Relaxed crystal structures

Ag4(SO4)Te (P213), relaxed in r2SCAN:
{"group": "P2_13", "cell": {"a": 8.741}, "sites": [["Ag", "4a", -0.0093, -0.0093, -0.0093], ["Ag", "12b", 0.0256, 0.0976, 0.2919], ["Te", "4a", 0.6791, 0.6791, 0.6791], ["S", "4a", 0.3737, 0.3737, 0.3737], ["O", "4a", 0.2769, 0.2769, 0.2769], ["O", "12b", 0.0395, 0.5127, 0.7799]]}

CdBe4Te5 (I-4m2), relaxed in r2SCAN:
{"group": "I-4m2", "cell": {"a": 4.092, "c": 29.719}, "sites": [["Cd", "2a", 0, 0, 0], ["Be", "4e", 0, 0, 0.2033], ["Be", "4e", 0, 0, 0.3905], ["Te", "2c", 0, 0.5, 0.25], ["Te", "4f", 0, 0.5, 0.0637], ["Te", "4f", 0, 0.5, 0.6565]]}

CdBe4Te5 (I-4), relaxed in r2SCAN:
{"group": "I-4", "cell": {"a": 9.197, "c": 5.854}, "sites": [["Cd", "2a", 0, 0, 0], ["Be", "8g", 0.4008, 0.1937, 0.0021], ["Te", "2c", 0, 0.5, 0.25], ["Te", "8g", 0.2179, 0.1112, 0.2811]]}

Zn2TeS (Cm), relaxed in r2SCAN:
{"group": "Cm", "cell": {"a": 13.464, "b": 4.078, "c": 7.037, "beta": 100.39}, "sites": [["Zn", "2a", 0, 0, 0], ["Zn", "2a", 0.2278, 0, 0.748], ["Zn", "2a", 0.4718, 0, 0.4433], ["Zn", "2a", 0.7437, 0, 0.2031], ["Te", "2a", 0.4256, 0, 0.7915], ["Te", "2a", 0.6692, 0, 0.5256], ["S", "2a", 0.1784, 0, 0.0482], ["S", "2a", 0.921, 0, 0.275]]}

Zn2TeS (I-42d), relaxed in r2SCAN:
{"group": "I-42d", "cell": {"a": 5.751, "c": 11.466}, "sites": [["Te", "4a", 0, 0, 0], ["S", "4b", 0, 0, 0.5], ["Zn", "8d", 0.2904, 0.25, 0.125]]}
